Relaxed crystal structures

Pd6In2Si (P-62m), relaxed in r2SCAN:
{"group": "P-62m", "cell": {"a": 7.058, "c": 3.345}, "sites": [["Pd", "3f", 0.3782, 0, 0], ["Si", "1a", 0, 0, 0], ["In", "2d", "1/3", "2/3", 0.5], ["Pd", "3g", 0.7559, 0, 0.5]]}

Pd6In2B (P-62m), relaxed in r2SCAN:
{"group": "P-62m", "cell": {"a": 7.203, "c": 3.035}, "sites": [["Pd", "3f", 0.3855, 0, 0], ["B", "1a", 0, 0, 0], ["In", "2d", "1/3", "2/3", 0.5], ["Pd", "3g", 0.7753, 0, 0.5]]}

Pd3Pt3In2Ge (P-62m), relaxed in r2SCAN:
{"group": "P-62m", "cell": {"a": 7.056, "c": 3.464}, "sites": [["Pd", "3f", 0.3901, 0, 0], ["Ge", "1a", 0, 0, 0], ["In", "2d", "1/3", "2/3", 0.5], ["Pt", "3g", 0.7479, 0, 0.5]]}

Pd3Pt3In2Ge (P-62m), relaxed in r2SCAN:
{"group": "P-62m", "cell": {"a": 7.445, "c": 3.028}, "sites": [["Pt", "3f", 0.3716, 0, 0], ["Ge", "1a", 0, 0, 0], ["In", "2d", "1/3", "2/3", 0.5], ["Pd", "3g", 0.7294, 0, 0.5]]}

Rh3Pd3In2Si (P-62m), relaxed in r2SCAN:
{"group": "P-62m", "cell": {"a": 7.246, "c": 3.057}, "sites": [["Pd", "3f", 0.3803, 0, 0], ["Si", "1a", 0, 0, 0], ["In", "2d", "1/3", "2/3", 0.5], ["Rh", "3g", 0.7528, 0, 0.5]]}

Ni3Pd3In2Si (P-62m), relaxed in r2SCAN:
{"group": "P-62m", "cell": {"a": 6.658, "c": 3.443}, "sites": [["Pd", "3f", 0.3679, 0, 0], ["Si", "1a", 0, 0, 0], ["In", "2d", "1/3", "2/3", 0.5], ["Ni", "3g", 0.773, 0, 0.5]]}

Pd6BeIn2 (P-62m), relaxed in r2SCAN:
{"group": "P-62m", "cell": {"a": 7.157, "c": 3.115}, "sites": [["Pd", "3f", 0.3759, 0, 0], ["Be", "1a", 0, 0, 0], ["In", "2d", "1/3", "2/3", 0.5], ["Pd", "3g", 0.7595, 0, 0.5]]}
